Relaxed structures from a DFT study of a Ga dangling bond (backed by three N) near the interface of HfO2 on GaN(0001)

They can include metastable forms and reference structures, such as a clean host or a free molecule. Learned potentials proposed many of the starting structures, and made any amorphous part.

A periodic cell (Ga150H7Hf72N150O146, charge +1), relaxed in HSE06:
525
Lattice="11.037 11.47 0 -11.92 11.47 0 0.3635 -0.1144 23.3649" pbc="T T T"
N -2.526 2.601 0.091
N 2.569 3.977 0.118
N -6.587 6.386 0.123
N 4.891 6.388 0.127
N 1.837 7.025 0.148
N -1.227 7.871 0.098
N -10.484 10.253 0.123
N 0.996 10.253 0.116
N -5.199 11.893 0.086
N 6.28 11.892 0.089
N -2.969 14.072 0.086
N 5.336 14.849 0.085
N -6.142 14.85 0.084
N 2.127 15.447 0.117
N -1.669 19.343 0.102
N 0.571 1.588 0.197
N -0.501 4.722 0.156
N -4.479 8.635 0.209
N 7 8.637 0.215
N -7.312 9.345 0.22
N 4.167 9.346 0.224
N 0.131 13.06 0.189
N -0.943 16.193 0.156
N 1.396 18.496 0.152
N -3.468 5.636 0.275
N -2.147 10.926 0.332
N 9.331 10.925 0.341
N -3.911 17.109 0.278
N -8.252 12.449 0.37
N 3.226 12.449 0.369
Ga 4.373 4.571 0.723
Ga 0.554 8.429 0.705
Ga -2.659 9.076 0.725
Ga 3.931 16.041 0.722
Ga 0.113 19.899 0.706
Ga -3.101 20.546 0.73
Ga -0.744 2.91 0.826
Ga 1.261 5.261 0.804
Ga -1.643 6.108 0.828
Ga -5.637 10.078 0.845
Ga 5.841 10.079 0.85
Ga -8.679 10.596 0.769
Ga 2.797 10.597 0.769
Ga -3.434 12.315 0.789
Ga 8.044 12.315 0.792
Ga -1.186 14.38 0.821
Ga -4.372 15.258 0.78
Ga 7.106 15.258 0.782
Ga 0.82 16.731 0.803
Ga -2.085 17.579 0.829
Ga -4.846 6.859 0.947
Ga 3.554 7.608 0.897
Ga -6.528 13.097 0.871
Ga 4.95 13.098 0.872
Ga -9.673 13.671 0.902
Ga 1.805 13.671 0.901
Ga -5.289 18.332 0.949
Ga 3.116 19.079 0.896
Ga -11.814 11.386 0.996
Ga -0.335 11.387 0.988
N 4.444 4.575 2.723
N 0.513 8.392 2.709
N -2.596 9.134 2.726
N 4.003 16.045 2.722
N 0.071 19.862 2.715
N -3.038 20.605 2.736
N -0.801 3.002 2.796
N -3.903 3.815 2.757
N 1.357 5.317 2.767
N -1.701 6.101 2.783
N 3.576 7.62 2.824
N -5.651 9.976 2.799
N 5.827 9.975 2.806
N -8.747 10.667 2.763
N 2.73 10.667 2.762
N -3.451 12.232 2.755
N 8.028 12.232 2.761
N -6.54 13.011 2.804
N 4.938 13.011 2.806
N -9.65 13.727 2.837
N 1.828 13.727 2.836
N -1.242 14.471 2.792
N -4.345 15.284 2.755
N 0.916 16.786 2.766
N -2.142 17.572 2.786
N 3.138 19.091 2.822
N -4.813 6.855 2.851
N -0.374 11.414 2.885
N -5.255 18.327 2.856
N -0.816 22.884 2.895
Ga -2.576 2.537 3.409
Ga 2.696 4.059 3.404
Ga -0.395 4.802 3.413
Ga -3.458 5.588 3.429
Ga 4.886 6.333 3.427
Ga 1.794 7.104 3.4
Ga -1.254 7.894 3.382
Ga -4.347 8.665 3.41
Ga 7.13 8.665 3.414
Ga -7.419 9.418 3.403
Ga 4.055 9.417 3.403
Ga -10.493 10.139 3.423
Ga 0.981 10.138 3.424
Ga -2.169 10.911 3.41
Ga 9.309 10.912 3.415
Ga -5.207 11.743 3.427
Ga 6.269 11.745 3.427
Ga -8.308 12.449 3.406
Ga 3.168 12.448 3.406
Ga -3.017 14.004 3.408
Ga -6.123 14.805 3.393
Ga 5.355 14.806 3.393
Ga 2.256 15.528 3.403
Ga -0.834 16.268 3.408
Ga -3.9 17.055 3.425
Ga 4.448 17.803 3.428
Ga 1.358 18.572 3.396
Ga -1.694 19.364 3.384
Ga 0.506 1.75 3.464
Ga 0.063 13.216 3.462
N 0.499 1.761 5.407
N 2.706 4.063 5.365
N -0.387 4.815 5.379
N -3.465 5.591 5.381
N 4.909 6.351 5.376
N 1.812 7.109 5.366
N -1.262 7.883 5.355
N -4.346 8.646 5.368
N 7.132 8.646 5.382
N -7.429 9.403 5.363
N 4.045 9.402 5.364
N 0.954 10.155 5.38
N -2.153 10.924 5.366
N 9.325 10.924 5.381
N -5.216 11.708 5.371
N 6.26 11.709 5.373
N -8.315 12.459 5.36
N 3.162 12.457 5.36
N 0.058 13.228 5.403
N -3.019 13.995 5.375
N 8.459 13.997 5.377
N -6.114 14.779 5.351
N 5.365 14.779 5.351
N 2.266 15.532 5.364
N -0.825 16.283 5.374
N -3.908 17.059 5.38
N 4.472 17.821 5.376
N 1.376 18.577 5.362
N -1.703 19.355 5.367
N 0.517 21.629 5.381
Ga 2.279 2.268 5.979
Ga -0.819 3.042 6.032
Ga 4.474 4.568 5.988
Ga 1.376 5.33 6.007
Ga -1.698 6.104 6.01
Ga -4.798 6.869 6.005
Ga 6.675 6.86 5.995
Ga 3.579 7.625 5.996
Ga 0.493 8.379 6.015
Ga -2.586 9.147 6.019
Ga 8.892 9.148 6.019
Ga -5.667 9.919 5.998
Ga 5.801 9.924 5.99
Ga -8.749 10.674 5.993
Ga 2.72 10.673 5.993
Ga -0.385 11.433 5.992
Ga 11.102 11.437 5.986
Ga -3.456 12.205 6.01
Ga 8.017 12.214 6.005
Ga -6.545 12.98 5.967
Ga 4.929 12.983 5.968
Ga 1.835 13.736 5.978
Ga -1.259 14.507 6.028
Ga -4.346 15.269 5.992
Ga 7.133 15.276 5.995
Ga 4.035 16.041 5.989
Ga 0.938 16.798 6.003
Ga -2.139 17.563 5.995
Ga 3.146 19.096 5.994
Ga 0.065 19.85 6.002
N 2.28 2.267 7.927
N 4.486 4.567 7.934
N -5.675 9.91 7.948
N 5.791 9.915 7.948
N -8.759 10.676 7.943
N 2.713 10.675 7.942
N -0.386 11.451 7.947
N 11.101 11.455 7.949
N -6.536 12.963 7.909
N 4.941 12.963 7.911
N 1.837 13.738 7.925
N -4.336 15.267 7.948
N 7.142 15.268 7.95
N 4.047 16.04 7.934
N -0.811 3.044 8.009
N 1.378 5.33 7.976
N -1.704 6.1 7.975
N -4.802 6.872 7.968
N 6.67 6.861 7.966
N 3.577 7.623 7.962
N 0.485 8.38 7.975
N -2.587 9.153 7.979
N 8.89 9.152 8.021
N -3.454 12.192 7.965
N 8.018 12.199 7.968
N -1.251 14.513 8.004
N 0.938 16.801 7.975
N -2.143 17.558 7.965
N 3.142 19.095 7.959
N 0.062 19.853 7.965
Ga 2.725 4.046 8.543
Ga -8.299 12.47 8.534
Ga 3.173 12.469 8.533
Ga -6.115 14.741 8.532
Ga 5.363 14.744 8.533
Ga 2.287 15.514 8.541
Ga 0.536 1.757 8.591
Ga -0.387 4.846 8.637
Ga -3.477 5.595 8.584
Ga 4.894 6.346 8.592
Ga 1.814 7.118 8.604
Ga -1.285 7.88 8.642
Ga 7.082 8.645 8.58
Ga -4.352 8.66 8.63
Ga -7.431 9.407 8.591
Ga 4.029 9.407 8.592
Ga 0.936 10.18 8.559
Ga -2.127 10.925 8.633
Ga 9.359 10.964 8.589
Ga -5.229 11.684 8.581
Ga 6.241 11.689 8.585
Ga 0.091 13.215 8.588
Ga -3.029 13.969 8.578
Ga 8.446 13.982 8.585
Ga -0.821 16.304 8.633
Ga -3.917 17.056 8.58
Ga 4.468 17.823 8.591
Ga 1.391 18.583 8.6
Ga -1.686 19.32 8.578
Ga 0.509 21.654 8.557
N 2.758 4.034 10.481
N -3.502 5.581 10.535
N -7.45 9.413 10.548
N 4.026 9.413 10.549
N 0.931 10.194 10.494
N -5.223 11.669 10.527
N 6.254 11.666 10.533
N -8.28 12.478 10.459
N 3.197 12.475 10.457
N -3.03 13.951 10.549
N -6.108 14.724 10.459
N 5.372 14.721 10.46
N 2.319 15.504 10.479
N -3.935 17.057 10.534
N 0.495 21.667 10.493
N 0.56 1.758 10.566
N -0.379 4.85 10.65
N 4.877 6.351 10.559
N 1.796 7.114 10.587
N -1.293 7.876 10.601
N -4.365 8.673 10.584
N 7.089 8.666 10.591
N -2.103 10.933 10.598
N 9.375 10.942 10.622
N 0.122 13.232 10.562
N 8.446 13.941 10.559
N -0.819 16.327 10.65
N 4.437 17.822 10.558
N 1.359 18.584 10.584
N -1.702 19.331 10.579
Ga 8.882 9.142 10.859
Ga -4.374 15.246 11.049
Ga 2.367 2.266 11.126
Ga -0.809 3.025 11.075
Ga 4.519 4.521 11.12
Ga 1.463 5.277 11.132
Ga -4.812 6.891 11.144
Ga 0.465 8.446 11.116
Ga -8.762 10.719 11.084
Ga 2.696 10.718 11.08
Ga 1.923 13.735 11.122
Ga -1.249 14.491 11.065
Ga 7.103 15.252 11.058
Ga 4.081 15.997 11.116
Ga 1.028 16.745 11.133
Ga 0.06 19.922 11.122
Ga 6.658 6.86 11.156
Ga 3.559 7.651 11.193
Ga -0.345 11.448 11.248
Ga -3.481 12.135 11.162
Ga 7.975 12.15 11.193
Ga -6.526 12.958 11.158
Ga 4.942 12.965 11.161
Ga 3.129 19.122 11.19
Ga -1.779 6.119 11.298
Ga -2.602 9.157 11.335
Ga -5.705 9.936 11.264
Ga 5.739 9.959 11.287
Ga 11.167 11.454 11.266
Ga -2.216 17.572 11.307
O -0.893 2.769 12.919
O 2.052 5.27 12.943
H -2.626 9.25 12.89
O -8.99 11.03 12.863
O 2.499 11.027 12.862
O -1.328 14.264 12.914
O 7.07 15.134 12.927
O -4.398 15.167 12.916
O -7.129 15.689 12.945
O 4.352 15.693 12.942
O 1.613 16.741 12.941
O 2.487 2.392 13.019
O -5.076 6.891 12.984
O 6.416 6.884 12.988
O 0.635 8.627 12.987
O -6.564 12.743 12.959
O 4.916 12.738 12.958
O 2.054 13.861 13.015
O 0.169 20.094 12.99
O 0.314 0.072 13.129
O -2.217 6.231 13.072
O 3.4 7.86 13.074
O -5.835 9.919 13.124
O 5.644 9.912 13.135
O -0.112 11.557 13.117
O 7.874 12.039 13.109
O -3.62 12.085 13.084
O -2.636 17.828 13.065
O 2.943 19.336 13.072
Hf 1.534 7.049 13.892
Hf -3.106 13.939 13.897
Hf 8.368 13.927 13.911
Hf 1.09 18.516 13.893
Hf 0.688 1.932 13.993
Hf 0.249 13.406 13.98
Hf -5.049 5.096 14.085
Hf -5.497 16.555 14.098
Hf -6.341 8.039 14.182
Hf 5.145 8.034 14.187
Hf -8.007 12.297 14.169
Hf 3.463 12.302 14.165
Hf 3.329 4.341 14.334
Hf -10.248 10.2 14.345
Hf 1.219 10.204 14.329
Hf 2.897 15.814 14.337
O 4.7 6.031 14.61
Hf -4.602 11.085 14.615
O 4.26 17.503 14.611
O -0.036 5.992 14.69
Hf 6.865 11.096 14.678
O -0.481 17.454 14.684
Hf -2.047 6.186 15.009
O -4.671 9.011 14.986
O 6.854 9.003 14.957
O -2.933 15.578 15.036
Hf -2.487 17.668 15.012
O -2.487 4.085 15.054
O -10.053 12.269 15.145
O 1.425 12.281 15.145
O 1.473 3.416 15.197
O -8.394 10.461 15.167
O 3.069 10.463 15.167
O 1.036 14.889 15.192
O -1.022 1.835 15.367
O 2.417 5.915 15.421
O -1.465 13.311 15.355
O -7.957 14 15.45
O 1.974 17.386 15.419
O 1.448 8.29 15.469
O -6.35 11.858 15.547
O -4.178 13.184 15.498
O 7.289 13.161 15.506
O 3.521 14.008 15.453
O 1.009 19.76 15.468
O -4.043 6.283 15.556
O 5.1 11.872 15.554
O -4.487 17.759 15.559
O -0.158 10.167 15.794
O -5.904 15.556 15.785
O 5.578 15.558 15.774
O -0.595 21.631 15.804
O -2.942 10.741 15.866
O 8.55 10.737 15.878
O -7.194 8.383 16.107
O 4.294 8.385 16.096
O -1.79 7.945 16.222
O -2.231 19.413 16.224
Hf 0.699 4.958 16.333
Hf 0.256 16.423 16.328
Hf -3.638 8.875 16.663
Hf 7.843 8.863 16.663
Hf -1.202 11.656 16.675
Hf 10.287 11.654 16.687
Hf -5.899 13.69 16.706
Hf 5.562 13.701 16.706
Hf -2.097 3.147 16.908
O -1.494 5.272 16.858
Hf -7.285 10.387 16.861
Hf 4.173 10.391 16.857
Hf -2.543 14.617 16.89
O -1.939 16.743 16.855
Hf 2.987 7.127 17.001
Hf 2.083 13.691 17.048
Hf 2.543 18.593 17.004
O -5.248 10.165 17.149
O 6.232 10.184 17.104
Hf -9.385 13.692 17.053
Hf -0.001 8.589 17.165
Hf -0.435 20.057 17.184
O 4.658 5.866 17.315
O 4.215 17.334 17.316
O 2.438 4.351 17.355
Hf -4.797 5.462 17.414
O 1.993 15.821 17.355
Hf -5.24 16.932 17.418
O 0.747 6.609 17.495
O 0.4 12.689 17.547
O 0.303 18.072 17.491
O 0.85 1.22 17.552
O -0.099 3.625 17.63
O -4.372 14.924 17.572
O 7.102 14.921 17.57
O -0.546 15.089 17.617
O -8.365 11.991 17.712
O 3.103 11.99 17.719
O -4.555 7.499 17.887
O 6.908 7.507 17.889
O 2.078 8.906 17.852
O 1.623 20.368 17.863
O -2.116 12.921 18.027
O 9.37 12.917 18.038
O -7.49 14.299 18.104
O 3.982 14.297 18.105
O -0.848 10.203 18.182
O -1.289 21.673 18.192
O 5.673 12.39 18.349
O -5.799 12.392 18.353
O -3.28 9.578 18.673
O 8.192 9.58 18.667
Hf 3.831 4.736 18.803
O -3.067 5.793 18.828
O 4.431 9.833 18.84
Hf 3.387 16.205 18.804
O -3.508 17.28 18.822
Hf -1.103 5.618 18.868
O -7.06 9.852 18.855
Hf -1.544 17.095 18.862
O 3.072 6.721 19.068
O -1.027 7.644 19.116
O 2.627 18.187 19.071
O -1.442 19.12 19.112
Hf 0.054 2.267 19.203
Hf -5.098 10.567 19.173
Hf 6.376 10.571 19.156
Hf -0.395 13.737 19.197
O -6.05 16.316 19.246
O 5.427 16.311 19.244
O 2.134 2.745 19.329
O 1.68 14.218 19.329
Hf -7.578 12.618 19.622
Hf 3.894 12.618 19.625
O -1.846 15.198 19.649
O -1.407 3.718 19.653
Hf -3.574 7.59 19.714
Hf -8.623 8.918 19.721
Hf 2.859 8.917 19.715
Hf -4.032 19.064 19.72
Hf -1.827 10.477 19.95
Hf 9.647 10.48 19.953
O -0.07 0.562 20.311
O -0.508 12.032 20.304
O -5.042 8.91 20.436
O 6.433 8.921 20.441
O -9.141 10.697 20.375
O 2.35 10.701 20.368
O -3.554 11.635 20.434
O 7.919 11.634 20.429
O -6.197 11.533 20.743
O 5.279 11.528 20.734
O -6.365 13.974 20.698
O 5.112 13.971 20.698
O 1.367 5.119 20.778
O 0.922 16.592 20.788
O 1.36 7.892 20.851
O 0.92 19.364 20.863
O 3.91 4.705 20.956
O -2.433 8.736 20.988
O 3.467 16.172 20.956
O -2.877 20.202 20.979
O -1.409 5.897 21.072
O -7.474 7.92 21.131
O 4.003 7.923 21.132
O -1.855 17.374 21.067
O -4.59 6.457 21.182
O -0.317 9.865 21.246
Hf -5.761 15.876 21.157
Hf 5.72 15.875 21.153
O -5.04 17.933 21.183
O 0.2 2.849 21.297
Hf -0.633 7.829 21.296
O -8.965 12.947 21.326
O 2.514 12.949 21.323
O -0.25 14.317 21.294
O -3.985 14.884 21.281
O 7.493 14.877 21.282
Hf -1.073 19.301 21.295
O -0.769 21.339 21.258
Hf 2.145 3.344 21.439
Hf 2.642 6.44 21.443
Hf 1.694 14.813 21.44
Hf 2.204 17.908 21.448
Hf -4.817 12.809 21.5
Hf 6.657 12.806 21.498
Hf -10.477 11.41 21.621
Hf 1.006 11.408 21.613
Hf -1.48 3.923 21.684
Hf -1.922 15.399 21.68
Hf -5.697 8.021 22.07
Hf 5.777 8.029 22.073
H -3.209 5.759 22.65
H -1.677 10.809 22.689
H 9.805 10.807 22.698
H -7.944 12.439 22.718
H 3.535 12.441 22.718
H -3.65 17.233 22.653
